Relaxed structures from a DFT study of an N vacancy near the interface of Si2N2O on Si(001)

They can include metastable forms and reference structures, such as a clean host or a free molecule. Learned potentials proposed many of the starting structures, and made any amorphous part.

A periodic cell (H8N49O25Si161, net moment 1 μB), relaxed in r2SCAN:
243
Lattice="11.5491 0 0 0 11.5491 0 -0.0578 0.2343 28.0609" pbc="T T T"
N 11.348 0.229 0.174
O 7.374 7.535 0.153
N 3.506 3.311 0.382
Si 9.485 3.928 0.706
Si 1.445 7.643 0.748
Si 6.551 11.504 0.675
Si 1.41 0.28 0.896
Si 5.1 3.709 0.942
Si 5.925 7.72 0.945
Si 10.532 7.782 0.925
Si 9.72 0.095 0.986
Si 2.075 3.985 1.158
Si 1.944 9.72 1.956
Si 5.827 1.822 2.115
Si 9.635 5.882 2.061
Si 9.546 2.067 2.237
Si 5.595 5.739 2.18
Si 9.805 9.649 2.22
Si 6.017 9.701 2.164
Si 1.943 5.959 2.34
Si 1.684 2.04 2.417
Si 7.658 5.829 3.438
Si 3.913 9.753 3.365
Si 3.82 1.913 3.489
Si 7.648 1.996 3.587
Si 11.49 5.779 3.576
Si 7.854 9.633 3.589
Si 0.146 9.712 3.571
Si 11.371 2.031 3.738
Si 3.837 5.935 3.683
Si 7.739 0.045 4.918
Si 3.843 3.885 4.862
Si 7.689 3.948 4.887
Si 7.702 7.711 4.914
Si 0.002 7.759 4.907
Si 3.879 7.9 4.911
Si 3.836 11.587 4.88
Si -0.01 0.05 4.983
Si 11.494 3.947 5.031
Si 5.776 0.056 6.241
Si 5.756 3.942 6.239
Si 1.937 0.071 6.29
Si 1.939 3.899 6.265
Si 9.561 3.941 6.327
Si 9.624 7.749 6.295
Si 1.937 7.787 6.269
Si 5.782 7.805 6.294
Si 9.616 11.594 6.332
Si 1.93 1.999 7.645
Si 5.772 2.009 7.595
Si 1.95 5.829 7.61
Si 5.746 5.844 7.631
Si 9.605 1.999 7.658
Si 9.603 5.841 7.687
Si 1.907 9.7 7.654
Si 5.773 9.726 7.659
Si 9.591 9.676 7.683
Si -0.006 2.008 8.999
Si 3.858 2.025 8.985
Si 7.67 2.007 8.999
Si 0.022 5.805 8.983
Si 3.834 5.821 9.011
Si 7.661 5.836 9.021
Si -0.009 9.694 9.023
Si 3.839 9.719 9.016
Si 7.668 9.723 9.049
Si 0.011 7.726 10.324
Si 3.832 7.759 10.33
Si -0.011 0.099 10.365
Si 3.842 0.131 10.363
Si 7.666 0.123 10.4
Si 0.004 3.905 10.401
Si 3.825 3.907 10.413
Si 7.668 3.903 10.403
Si 7.65 7.767 10.353
Si 9.616 7.734 11.634
Si 9.616 0.112 11.725
Si 1.919 0.169 11.725
Si 5.727 7.73 11.707
Si 1.924 7.764 11.695
Si 5.733 0.134 11.769
Si 1.903 3.905 11.817
Si 5.742 3.886 11.788
Si 9.614 3.898 11.76
Si 9.621 9.662 12.946
Si 1.907 9.747 12.959
Si 5.699 9.682 12.984
Si 5.749 5.82 13.115
Si 1.925 5.879 13.118
Si 9.572 5.865 13.055
Si 9.653 1.988 13.177
Si 1.893 2.004 13.265
Si 5.724 2.016 13.254
Si 7.666 9.55 14.211
Si 3.778 9.704 14.34
Si -0.006 9.833 14.279
Si 11.488 5.999 14.384
Si 7.732 1.945 14.534
Si 3.854 5.811 14.515
Si 7.676 5.784 14.473
Si 3.794 1.997 14.711
Si 11.512 2.049 14.687
Si 7.655 11.373 15.604
Si 3.775 7.814 15.729
Si 7.587 7.756 15.74
Si 11.511 8.003 15.665
Si -0.009 4.198 15.844
Si 7.814 3.896 15.909
Si 3.798 11.451 15.907
Si 11.425 11.505 15.937
Si 3.808 4.016 16.093
Si 9.542 8.224 16.919
Si 5.841 10.701 16.907
Si 1.839 7.88 17.073
Si 5.643 8.182 17.083
Si 5.895 3.692 17.244
Si 1.818 11.123 17.239
Si 9.358 11.123 17.181
Si 9.729 4.422 17.323
Si 1.788 4.654 17.315
O 9.284 1.009 18.02
N 1.671 6.314 18.014
N 1.876 9.467 17.965
N 9.088 9.592 18.067
N 6.082 2.21 18.272
H 10.069 3.351 18.283
O 1.475 3.514 18.474
Si 9.743 6.581 18.472
O 5.319 7.278 18.459
N 1.926 0.678 18.581
N 6.319 4.711 18.647
Si 6.144 0.512 18.735
N 8.236 7.155 19.114
Si 1.716 2.216 19.402
Si 8.843 1.463 19.503
Si 6.642 3.273 19.519
Si 5.498 5.986 19.453
Si 8.283 8.854 19.495
N 10.999 7.041 19.647
N 4.839 11.226 19.608
Si 3.297 0.357 19.704
Si 1.099 6.558 19.667
Si 1.614 9.479 19.667
N 7.484 0.491 19.889
O 6.807 9.408 19.947
N 3.36 2.064 19.955
N 8.241 3.024 19.983
N 4.101 5.125 19.985
H 7.91 6.682 19.953
O 0.037 9.66 20.027
N 2.077 7.932 20.302
O 10.111 1.165 20.468
N 2.468 10.659 20.595
Si 4.113 3.411 20.67
N 1.337 5.299 20.748
Si 10.824 8.395 20.725
Si 5.498 10.036 20.756
N 0.801 2.479 20.923
O 5.706 3.119 20.856
O 6.218 6.479 20.897
N 9.206 8.781 20.964
Si 2.99 5.469 21.223
N 4.705 8.622 21.422
Si 7.475 0.35 21.609
Si 10.845 2.071 21.603
Si 8.426 3.271 21.7
O 10.038 3.497 21.797
Si 1.338 3.891 21.767
Si 3.05 8.151 21.753
N 3.057 3.886 21.891
N 5.998 11.168 21.999
H 7.696 4.452 22.147
Si 5.845 7.484 22.159
O -0.035 8.175 22.183
Si 2.39 10.797 22.273
N 8.691 10.981 22.351
N 8.026 1.779 22.507
N 3.035 6.609 22.455
Si 8.662 9.297 22.5
O 3.573 0.223 22.687
N 7.13 8.502 22.777
N 2.568 9.268 22.945
O 1.068 11.399 22.93
Si 5.085 0.371 23.213
N 10.746 1.426 23.23
Si 9.129 0.72 23.417
N 5.103 2.082 23.403
N 0.758 4.238 23.374
H 5.982 2.579 23.462
N 5.254 6.492 23.582
Si 11.095 8.072 23.747
H 6.759 8.854 23.66
Si 0.806 1.102 23.924
O 7.852 6.106 23.924
N 9.738 9.135 23.927
N 2.146 2.185 24.002
Si 3.587 6.04 24.029
N 10.482 6.509 23.951
Si 3.804 2.657 24.335
Si 11.244 5.065 24.328
N 3.42 4.378 24.522
Si 2.269 9.271 24.615
Si 6.427 6.004 24.683
Si 1.793 3.768 24.758
Si 9.151 5.959 24.835
N 0.915 8.172 24.819
N 5.352 11.376 24.805
N 8.517 11.573 24.917
N 9.814 4.359 24.991
H 5.314 10.405 25.082
H 2.024 10.61 25.107
O 6.482 4.481 25.244
Si 9.201 10.041 25.294
O 0.583 0.644 25.466
O 3.604 8.83 25.504
Si 1.693 6.836 25.617
N 0.807 5.357 25.702
O 6.402 7.117 25.886
N 4.123 2.093 25.985
Si 5.408 0.984 26.067
N 6.861 1.96 26.136
O 8.063 9.193 26.106
N 9.808 1.748 26.328
O 8.898 6.684 26.27
O 10.394 10.489 26.312
Si 8.262 0.993 26.375
N 1.607 3.151 26.405
Si 9.743 3.446 26.43
Si 10.985 0.472 26.555
Si 6.852 3.625 26.6
Si 3.787 7.709 26.712
Si 7.7 7.722 26.653
Si 2.946 2.394 27.18
N 2.144 7.398 27.234
Si 0.805 4.387 27.266
N 8.354 3.883 27.357
O 5.466 11.66 27.454
O 5.78 4.236 27.602
H 10.015 8.187 27.598
N 10.764 4.059 27.656
O 2.463 0.953 27.818
O 4.693 8.315 27.908
N 8.153 0.301 28.01

A periodic cell (H8N49O25Si161, charge +1), relaxed in r2SCAN:
243
Lattice="11.5491 0 0 0 11.5491 0 -0.0578 0.2343 28.0609" pbc="T T T"
O 4.423 7.734 0.01
N 11.317 0.164 0.193
N 3.52 3.335 0.362
Si 9.518 3.917 0.723
Si 6.562 11.466 0.714
Si 1.365 0.317 0.928
Si 5.779 7.609 0.927
Si 9.7 0.089 1.02
Si 5.118 3.694 0.951
Si 1.09 7.711 1.095
Si 10.26 7.814 1.096
Si 2.093 4.018 1.162
Si 1.915 9.794 2.042
Si 5.814 1.798 2.125
Si 9.55 5.832 2.143
Si 5.977 9.631 2.14
Si 5.572 5.689 2.242
Si 9.536 2.069 2.258
Si 9.709 9.711 2.346
Si 1.661 2.082 2.428
Si 1.875 5.939 2.433
Si 3.899 9.755 3.409
Si 3.8 1.913 3.498
Si 7.601 5.784 3.51
Si 7.628 1.987 3.602
Si 11.423 5.749 3.647
Si 7.755 9.631 3.647
Si 3.802 5.926 3.726
Si 0.09 9.747 3.654
Si 11.354 2.043 3.764
Si 3.812 0.047 4.903
Si 3.812 3.873 4.889
Si 7.651 3.914 4.938
Si 7.666 7.693 4.95
Si 11.513 7.758 4.94
Si 3.853 7.897 4.94
Si 7.681 0.05 4.951
Si 11.497 0.077 5.037
Si 11.447 3.931 5.091
Si 1.912 0.077 6.311
Si 5.736 0.073 6.278
Si 1.911 3.893 6.289
Si 5.719 3.931 6.272
Si 9.589 7.745 6.322
Si 1.909 7.784 6.285
Si 5.752 7.801 6.324
Si 9.566 0.053 6.359
Si 9.518 3.925 6.373
Si 5.74 2.013 7.631
Si 1.93 5.829 7.622
Si 1.909 1.999 7.665
Si 9.566 1.992 7.694
Si 5.722 5.84 7.652
Si 9.575 5.839 7.71
Si 1.888 9.7 7.661
Si 5.751 9.729 7.674
Si 9.566 9.677 7.697
Si 3.831 2.03 9.006
Si 7.639 2.011 9.026
Si 11.52 2.007 9.004
Si 0.004 5.805 8.99
Si 3.812 5.822 9.024
Si 7.637 5.839 9.04
Si 3.818 9.72 9.023
Si 11.523 9.694 9.023
Si 7.647 9.727 9.06
Si 0.001 7.728 10.323
Si 3.82 7.763 10.333
Si -0.021 0.098 10.356
Si 3.827 0.132 10.365
Si 7.649 0.123 10.409
Si -0.008 3.905 10.399
Si 3.808 3.912 10.421
Si 7.653 3.908 10.417
Si 7.636 7.773 10.364
Si 9.611 7.74 11.633
Si 9.612 0.112 11.708
Si 1.905 0.177 11.713
Si 5.713 7.74 11.71
Si 1.914 7.77 11.692
Si 5.718 0.137 11.766
Si 1.888 3.907 11.813
Si 5.727 3.891 11.788
Si 9.609 3.902 11.754
Si 9.628 9.673 12.934
Si 1.902 9.761 12.938
Si 9.576 5.867 13.045
Si 5.691 9.694 12.983
Si 5.743 5.826 13.104
Si 1.921 5.88 13.106
Si 1.888 2.006 13.25
Si 5.718 2.019 13.241
Si 9.663 1.983 13.151
Si 7.673 9.568 14.185
Si 3.763 9.73 14.324
Si 0.003 9.852 14.264
Si 7.677 5.783 14.445
Si 11.493 6.002 14.373
Si 7.742 1.938 14.488
Si 3.85 5.812 14.496
Si 3.789 2.002 14.69
Si 11.513 2.048 14.667
Si -0.02 8.016 15.633
Si 7.676 11.39 15.583
Si 3.772 7.828 15.679
Si 7.612 7.764 15.689
Si -0.009 4.189 15.819
Si 7.835 3.878 15.851
Si 3.807 11.473 15.903
Si 11.453 11.52 15.93
Si 3.813 4.01 16.069
Si 9.564 8.239 16.87
Si 5.859 10.716 16.877
Si 1.853 7.895 17.036
Si 5.661 8.211 16.98
Si 9.39 11.14 17.148
Si 5.922 3.639 17.169
Si 9.729 4.42 17.287
Si 1.788 4.627 17.282
Si 1.842 11.15 17.251
O 9.336 1.005 18.025
N 1.643 6.305 17.967
N 1.906 9.479 17.955
N 9.118 9.605 18.021
N 6.11 2.2 18.262
H 10.073 3.366 18.263
O 5.314 7.264 18.324
Si 9.73 6.589 18.412
O 1.498 3.499 18.474
N 6.405 4.689 18.529
N 1.958 0.692 18.631
Si 6.18 0.505 18.718
N 8.234 7.181 19.045
Si 5.537 5.954 19.25
Si 1.741 2.235 19.439
Si 8.303 8.873 19.428
Si 8.907 1.456 19.506
Si 6.725 3.289 19.459
Si 1.028 6.561 19.578
N 10.962 7.057 19.63
Si 1.65 9.464 19.648
N 4.864 11.245 19.609
Si 3.32 0.358 19.742
N 4.105 5.075 19.738
N 7.523 0.498 19.881
H 7.898 6.7 19.873
O 6.822 9.41 19.889
N 3.374 2.082 20.038
N 8.306 3.023 19.969
O 0.083 9.648 20.027
N 2.099 7.872 20.241
O 10.197 1.199 20.466
Si 4.196 3.448 20.582
N 1.316 5.261 20.637
N 2.511 10.624 20.619
O 6.245 6.417 20.681
Si 10.814 8.415 20.716
Si 5.528 10.02 20.712
O 5.775 3.204 20.81
Si 2.965 5.566 20.875
N 9.202 8.822 20.907
N 0.886 2.536 21.018
N 4.762 8.562 21.327
Si 7.493 0.352 21.592
Si 10.903 2.081 21.642
Si 8.47 3.272 21.689
Si 3.127 8.096 21.656
O 10.083 3.494 21.844
Si 1.377 3.994 21.82
N 3.223 4.095 21.879
Si 5.919 7.367 21.971
N 6.034 11.113 21.984
H 7.725 4.45 22.095
O 11.466 8.206 22.192
N 3.142 6.525 22.257
Si 2.417 10.69 22.307
N 8.693 10.975 22.336
N 8.058 1.779 22.494
Si 8.624 9.285 22.451
N 7.157 8.355 22.69
O 3.609 11.622 22.788
N 2.578 9.116 22.866
O 1.112 11.247 23.036
Si 5.14 0.259 23.237
N 10.793 1.371 23.238
Si 3.912 5.3 23.182
N 5.433 6.087 23.205
Si 9.137 0.7 23.418
N 5.122 1.983 23.37
H 6.013 2.452 23.508
N 0.904 4.399 23.461
H 6.881 8.46 23.667
O 7.95 5.918 23.848
Si 10.998 8.133 23.755
N 9.608 9.121 23.905
Si 0.817 0.991 23.963
N 2.167 2.11 23.952
N 10.512 6.534 23.971
Si 3.854 2.484 24.364
N 3.554 4.251 24.477
Si 11.418 5.237 24.506
Si 6.48 5.844 24.516
Si 2.284 8.935 24.505
Si 1.915 3.671 24.673
Si 9.202 5.903 24.83
N 5.443 11.322 24.838
N 0.689 8.393 24.883
N 8.495 11.588 24.912
N 10.01 4.384 25.067
H 5.705 10.381 25.094
O 6.514 4.397 25.235
H 2.696 10.172 25.188
O 2.941 7.608 25.265
Si 9.113 10.027 25.282
O 0.63 0.537 25.508
O 6.325 7.109 25.54
N 0.818 5.701 25.93
N 4.109 1.989 26.006
Si 1.458 7.282 26.013
O 7.932 9.185 26.046
Si 5.439 0.923 26.12
N 6.863 1.933 26.185
O 8.786 6.677 26.205
N 9.849 1.718 26.321
N 1.639 3.288 26.329
O 10.313 10.449 26.308
Si 8.285 0.992 26.399
Si 9.842 3.421 26.463
Si 7.526 7.679 26.488
Si 10.981 0.396 26.571
Si 6.899 3.602 26.625
Si 2.927 2.435 27.178
N 8.42 3.859 27.342
Si 0.848 4.511 27.276
O 5.479 11.596 27.488
O 5.836 4.231 27.627
N 1.724 7.891 27.568
N 10.839 4.027 27.714
H 9.873 8.17 27.722
O 2.362 1.036 27.813
Si 3.106 9.01 27.816
N 8.159 0.287 28.025
O 7.046 7.667 28.015

A periodic cell (H8N49O25Si161, net moment 1 μB), relaxed in r2SCAN:
243
Lattice="11.5491 0 0 0 11.5491 0 -0.0578 0.2343 28.0609" pbc="T T T"
O 7.159 7.533 0.039
N 11.32 0.223 0.192
N 3.52 3.31 0.376
Si 9.529 3.936 0.721
Si 6.545 11.527 0.694
Si 1.376 0.395 0.904
Si 5.11 3.719 0.937
Si 5.771 7.675 0.928
Si 9.696 0.136 1.005
Si 2.116 4.094 1.115
Si 1.22 7.916 1.055
Si 10.363 7.854 1.14
Si 5.822 1.842 2.132
Si 9.593 5.871 2.124
Si 5.941 9.693 2.126
Si 1.875 9.914 2.114
Si 5.58 5.725 2.223
Si 9.539 2.102 2.265
Si 9.697 9.746 2.318
Si 1.682 2.159 2.401
Si 1.937 6.031 2.371
Si 3.887 9.801 3.415
Si 3.803 1.948 3.495
Si 7.625 5.823 3.484
Si 7.635 2.022 3.607
Si 11.476 5.813 3.605
Si 7.74 9.665 3.62
Si 11.376 2.084 3.747
Si 3.821 5.95 3.722
Si 0.058 9.807 3.659
Si 3.818 0.088 4.911
Si 7.684 0.078 4.944
Si 3.826 3.903 4.891
Si 7.666 3.956 4.928
Si 7.672 7.727 4.931
Si 11.527 7.801 4.926
Si 3.86 7.925 4.933
Si 11.498 0.134 5.043
Si 11.477 3.982 5.061
Si 1.916 0.104 6.316
Si 5.744 0.1 6.281
Si 1.923 3.918 6.288
Si 5.735 3.959 6.27
Si 1.916 7.813 6.283
Si 5.761 7.828 6.317
Si 9.599 7.776 6.308
Si 9.567 0.086 6.359
Si 9.543 3.963 6.352
Si 5.752 2.04 7.633
Si 1.935 5.853 7.62
Si 5.729 5.866 7.65
Si 1.916 2.025 7.67
Si 9.574 2.029 7.686
Si 9.584 5.868 7.7
Si 1.895 9.724 7.664
Si 9.575 9.703 7.692
Si 5.759 9.752 7.673
Si 3.839 2.048 9.008
Si 7.65 2.034 9.028
Si 11.525 2.024 9.008
Si 0.009 5.823 8.989
Si 3.817 5.84 9.022
Si 7.646 5.857 9.035
Si 3.826 9.737 9.026
Si 11.528 9.711 9.025
Si 7.656 9.743 9.06
Si 0.005 7.743 10.327
Si 3.824 7.777 10.336
Si -0.018 0.112 10.364
Si 3.834 0.146 10.369
Si 7.658 0.139 10.41
Si -0.006 3.921 10.403
Si 3.813 3.928 10.424
Si 7.658 3.927 10.42
Si 7.642 7.787 10.364
Si 9.613 7.744 11.638
Si 9.614 0.118 11.72
Si 1.912 0.182 11.72
Si 5.718 7.745 11.712
Si 1.918 7.776 11.697
Si 5.725 0.144 11.77
Si 1.892 3.915 11.818
Si 5.731 3.9 11.794
Si 9.611 3.91 11.762
Si 9.625 9.672 12.943
Si 1.906 9.761 12.948
Si 5.693 9.697 12.987
Si 5.746 5.831 13.113
Si 1.924 5.885 13.114
Si 9.578 5.872 13.056
Si 5.721 2.024 13.248
Si 9.659 1.99 13.164
Si 1.891 2.01 13.258
Si 7.668 9.56 14.199
Si 3.769 9.719 14.336
Si 0.002 9.841 14.27
Si 11.496 5.996 14.385
Si 7.738 1.94 14.507
Si 3.853 5.808 14.506
Si 7.678 5.783 14.459
Si 3.793 1.997 14.701
Si 11.514 2.047 14.675
Si -0.016 8.006 15.647
Si 7.662 11.381 15.593
Si 3.776 7.816 15.701
Si 7.602 7.758 15.711
Si 0.001 4.183 15.835
Si 7.83 3.883 15.875
Si 3.8 11.46 15.912
Si 11.442 11.51 15.928
Si 3.819 4.005 16.08
Si 9.563 8.228 16.878
Si 5.848 10.694 16.891
Si 5.653 8.175 17.031
Si 1.855 7.869 17.059
Si 5.919 3.645 17.201
Si 1.824 11.117 17.249
Si 9.378 11.13 17.154
Si 9.734 4.414 17.299
Si 1.801 4.613 17.306
O 9.308 1.001 18.017
N 1.666 6.284 17.98
N 1.897 9.46 17.956
N 9.117 9.595 18.025
N 6.101 2.185 18.255
H 10.07 3.353 18.27
Si 9.749 6.58 18.424
O 5.311 7.227 18.373
O 1.51 3.46 18.467
N 1.902 0.615 18.641
N 6.385 4.675 18.576
Si 6.15 0.491 18.725
N 8.248 7.168 19.051
Si 5.511 5.924 19.337
Si 1.731 2.179 19.427
Si 8.309 8.859 19.441
Si 8.869 1.444 19.501
Si 6.685 3.256 19.487
Si 1.08 6.542 19.618
N 10.995 7.042 19.612
N 4.847 11.194 19.601
Si 3.294 0.293 19.745
Si 1.627 9.468 19.657
N 4.112 5.029 19.834
N 7.492 0.489 19.882
H 7.887 6.683 19.867
O 6.836 9.408 19.895
N 3.379 1.994 19.965
N 8.279 3.011 19.975
O 0.052 9.659 20.003
N 2.083 7.898 20.229
O 10.137 1.144 20.467
Si 4.142 3.351 20.621
N 1.321 5.274 20.692
O 6.255 6.416 20.75
Si 10.828 8.397 20.688
Si 5.534 10.012 20.721
N 2.49 10.595 20.665
O 5.739 3.109 20.823
N 9.219 8.801 20.913
N 0.825 2.472 20.954
Si 3.002 5.398 21.049
N 4.768 8.567 21.322
Si 7.486 0.349 21.599
Si 10.876 2.032 21.614
Si 3.126 8.078 21.614
Si 8.464 3.261 21.692
O 10.077 3.461 21.823
Si 1.338 3.915 21.781
N 3.064 3.865 21.807
Si 5.925 7.409 22.018
N 6.024 11.127 21.989
H 7.729 4.443 22.12
O 11.501 8.178 22.155
N 3.165 6.522 22.259
N 8.702 10.98 22.329
Si 2.422 10.632 22.37
N 8.054 1.773 22.504
Si 8.661 9.297 22.452
N 7.172 8.429 22.691
O 3.606 11.592 22.818
N 2.607 9.053 22.896
O 1.138 11.222 23.109
Si 5.13 0.283 23.241
N 10.809 1.351 23.224
N 5.43 6.316 23.349
Si 9.152 0.698 23.413
N 5.135 2.007 23.353
H 6.026 2.489 23.356
N 0.83 4.354 23.438
H 6.851 8.612 23.641
Si 11.057 8.129 23.711
Si 3.795 5.968 23.758
O 7.956 6.042 23.871
N 9.685 9.148 23.895
Si 0.857 1.019 23.961
N 2.198 2.146 23.95
N 10.509 6.558 24
Si 3.885 2.628 24.296
N 3.511 4.377 24.409
Si 11.372 5.201 24.482
Si 2.458 8.565 24.513
Si 1.906 3.717 24.635
Si 6.511 5.959 24.575
O 3.232 7.121 24.807
N 0.797 8.315 24.83
N 5.446 11.368 24.847
Si 9.194 5.94 24.862
N 8.518 11.58 24.911
N 9.934 4.386 25.048
H 5.574 10.412 25.144
O 6.543 4.484 25.246
Si 9.181 10.04 25.282
H 3.054 9.556 25.42
O 0.657 0.611 25.521
O 6.35 7.157 25.681
N 0.704 5.698 25.928
N 4.134 2.103 25.958
Si 5.436 1.008 26.085
N 6.884 1.981 26.144
O 8.044 9.19 26.093
N 9.844 1.738 26.307
N 1.649 3.328 26.306
O 8.792 6.658 26.277
Si 0.584 7.4 26.284
O 10.383 10.477 26.299
Si 8.284 1.009 26.373
Si 9.823 3.438 26.46
Si 11.001 0.446 26.563
Si 6.908 3.643 26.613
Si 7.586 7.717 26.573
H 10.807 7.731 26.836
Si 2.937 2.473 27.135
Si 0.835 4.528 27.242
N 8.415 3.874 27.365
N 1.742 7.811 27.482
O 5.448 11.706 27.48
O 5.83 4.247 27.616
N 10.839 4.009 27.715
Si 3.245 6.896 27.675
O 2.374 1.059 27.768
N 8.148 0.326 28.012
O 4.378 8.066 28.016

A periodic cell (H8N49O25Si161, net moment 1 μB), relaxed in r2SCAN:
243
Lattice="11.5491 0 0 0 11.5491 0 -0.0578 0.2343 28.0609" pbc="T T T"
O 7.275 7.455 0.068
N 11.331 0.222 0.172
N 3.508 3.33 0.36
Si 9.51 3.918 0.718
Si 6.537 11.457 0.66
Si 5.776 7.517 0.779
Si 1.387 0.326 0.892
Si 5.111 3.674 0.927
Si 1.46 7.736 0.9
Si 9.702 0.091 0.982
Si 2.083 4.015 1.143
Si 10.537 7.78 1.052
Si 5.909 9.573 2.015
Si 1.912 9.799 2.023
Si 5.82 1.779 2.099
Si 9.631 5.861 2.09
Si 9.538 2.058 2.242
Si 5.595 5.667 2.204
Si 9.743 9.653 2.227
Si 1.676 2.077 2.412
Si 1.956 5.959 2.374
Si 3.9 9.744 3.366
Si 3.813 1.904 3.482
Si 7.653 5.795 3.451
Si 7.746 9.571 3.51
Si 7.631 1.972 3.578
Si 11.49 5.768 3.59
Si 0.088 9.721 3.587
Si 11.365 2.03 3.74
Si 3.845 5.904 3.71
Si 3.84 3.859 4.88
Si 7.677 3.915 4.893
Si 7.68 7.69 4.902
Si 11.538 7.754 4.907
Si 3.87 7.887 4.911
Si 7.688 11.545 4.87
Si 3.831 11.579 4.877
Si 11.516 0.054 4.995
Si 11.489 3.934 5.045
Si 5.763 11.597 6.243
Si 1.926 0.057 6.286
Si 1.933 3.878 6.276
Si 5.752 3.922 6.252
Si 9.55 3.922 6.329
Si 9.605 7.74 6.285
Si 1.925 7.776 6.267
Si 5.771 7.794 6.296
Si 9.572 11.57 6.304
Si 1.925 1.979 7.65
Si 5.769 1.993 7.605
Si 9.581 1.973 7.646
Si 1.942 5.818 7.608
Si 5.738 5.833 7.633
Si 9.587 5.83 7.68
Si 1.902 9.689 7.652
Si 5.766 9.716 7.659
Si 9.578 9.665 7.675
Si 3.852 2.012 8.989
Si 7.664 1.996 9.008
Si 11.527 1.986 8.987
Si 0.011 5.795 8.976
Si 3.825 5.812 9.01
Si 7.653 5.828 9.024
Si -0.019 9.685 9.014
Si 3.833 9.709 9.016
Si 7.662 9.715 9.05
Si 0.005 7.717 10.318
Si 3.829 7.75 10.329
Si -0.017 0.087 10.362
Si 3.841 0.12 10.365
Si 7.665 0.113 10.406
Si -0.006 3.891 10.389
Si 3.821 3.898 10.411
Si 7.666 3.896 10.407
Si 7.647 7.76 10.356
Si 9.616 7.728 11.636
Si 9.617 0.104 11.73
Si 1.915 0.162 11.72
Si 5.724 7.724 11.708
Si 1.919 7.758 11.69
Si 5.732 0.126 11.772
Si 1.895 3.896 11.808
Si 5.737 3.88 11.788
Si 9.615 3.892 11.761
Si 1.909 9.742 12.952
Si 5.7 9.676 12.987
Si 9.629 9.654 12.951
Si 5.749 5.813 13.115
Si 1.923 5.871 13.111
Si 9.577 5.86 13.058
Si 9.658 1.984 13.18
Si 1.891 1.997 13.258
Si 5.724 2.012 13.254
Si 7.671 9.546 14.21
Si 3.776 9.702 14.338
Si 0.005 9.83 14.282
Si 11.495 5.997 14.389
Si 7.734 1.946 14.532
Si 3.851 5.805 14.509
Si 7.679 5.779 14.471
Si -0.028 2.045 14.692
Si 3.791 1.991 14.705
Si 7.661 11.375 15.597
Si 3.78 7.809 15.721
Si 7.599 7.752 15.736
Si -0.013 8.003 15.671
Si 7.817 3.896 15.912
Si 0.004 4.197 15.85
Si 3.801 11.449 15.907
Si 11.443 11.501 15.943
Si 3.804 4.008 16.088
Si 9.561 8.228 16.905
Si 5.848 10.701 16.901
Si 1.862 7.881 17.09
Si 5.65 8.184 17.067
Si 5.889 3.684 17.234
Si 9.369 11.131 17.169
Si 9.74 4.424 17.322
Si 1.799 4.663 17.331
Si 1.835 11.126 17.258
O 9.296 1.017 18.01
N 1.705 6.317 18.041
N 1.919 9.464 17.984
N 9.101 9.598 18.048
N 6.083 2.208 18.267
H 10.082 3.358 18.288
O 5.313 7.283 18.442
O 1.48 3.546 18.511
Si 9.778 6.587 18.458
N 1.947 0.705 18.588
N 6.279 4.706 18.639
Si 6.157 0.511 18.728
N 8.268 7.163 19.086
Si 1.728 2.239 19.424
Si 5.498 6.002 19.446
Si 8.854 1.478 19.49
Si 6.634 3.276 19.514
Si 8.292 8.86 19.469
N 11.032 7.04 19.642
N 4.854 11.237 19.612
Si 3.317 0.382 19.711
Si 1.138 6.562 19.702
Si 1.662 9.47 19.688
N 7.5 0.497 19.878
H 7.921 6.683 19.911
O 6.81 9.401 19.931
N 3.371 2.094 19.976
N 8.239 3.036 19.969
O 0.076 9.661 20.01
N 4.117 5.184 20.081
N 2.118 7.926 20.352
O 10.128 1.198 20.455
N 2.494 10.677 20.595
Si 4.119 3.446 20.699
Si 10.837 8.409 20.694
N 1.368 5.344 20.834
O 6.298 6.509 20.83
Si 5.509 10.031 20.753
O 5.71 3.129 20.859
N 9.222 8.807 20.933
N 0.815 2.511 20.952
Si 3.016 5.506 21.35
N 4.726 8.606 21.445
Si 7.49 0.363 21.595
Si 10.849 2.096 21.605
Si 8.43 3.288 21.685
O 10.041 3.521 21.794
Si 1.353 3.916 21.81
Si 3.074 8.147 21.826
N 3.072 3.893 21.937
N 6.024 11.158 21.994
H 7.684 4.459 22.119
Si 5.913 7.471 22.109
O -0.035 8.192 22.157
Si 2.403 10.818 22.268
N 8.715 11.005 22.331
N 8.036 1.795 22.497
Si 8.674 9.322 22.47
N 3.037 6.633 22.63
O 3.601 0.227 22.681
N 7.167 8.497 22.75
N 2.551 9.297 22.947
O 1.077 11.427 22.911
Si 5.113 0.351 23.212
N 10.757 1.447 23.23
Si 9.139 0.736 23.412
N 5.162 2.062 23.406
H 6.049 2.549 23.441
N 0.806 4.275 23.446
N 5.393 6.376 23.446
H 6.797 8.816 23.646
Si 11.083 8.123 23.706
O 7.977 6.058 23.843
Si 0.82 1.115 23.921
N 9.717 9.152 23.899
N 2.201 2.165 23.985
N 10.549 6.548 23.999
Si 3.808 6.029 24.126
Si 3.871 2.642 24.327
Si 11.35 5.14 24.44
N 3.494 4.365 24.521
Si 6.553 5.977 24.584
Si 2.239 9.305 24.614
Si 1.886 3.728 24.7
Si 9.214 5.946 24.837
N 0.852 8.298 24.81
N 5.362 11.363 24.808
N 8.52 11.579 24.908
N 9.902 4.374 25.022
H 5.273 10.398 25.099
H 2.08 10.667 25.087
O 6.569 4.492 25.236
Si 9.209 10.049 25.282
O 0.595 0.686 25.469
O 3.54 8.815 25.485
O 6.445 7.164 25.701
N 0.766 5.578 25.846
N 4.128 2.091 25.983
Si 5.414 0.982 26.064
N 6.864 1.962 26.138
O 8.111 9.195 26.139
Si 0.68 7.282 26.194
N 9.81 1.746 26.325
O 8.878 6.662 26.262
O 10.422 10.49 26.279
Si 8.264 0.995 26.372
N 1.618 3.248 26.35
Si 9.785 3.445 26.446
Si 3.512 7.481 26.435
Si 10.989 0.476 26.548
Si 6.887 3.629 26.602
Si 7.682 7.712 26.594
H 10.94 7.58 26.838
Si 2.933 2.437 27.151
Si 0.82 4.468 27.251
N 1.956 7.59 27.302
N 8.385 3.876 27.363
O 5.45 11.649 27.44
O 5.793 4.237 27.588
O 4.589 7.665 27.649
N 10.803 4.029 27.689
O 2.408 1.01 27.786
N 8.142 0.287 27.998
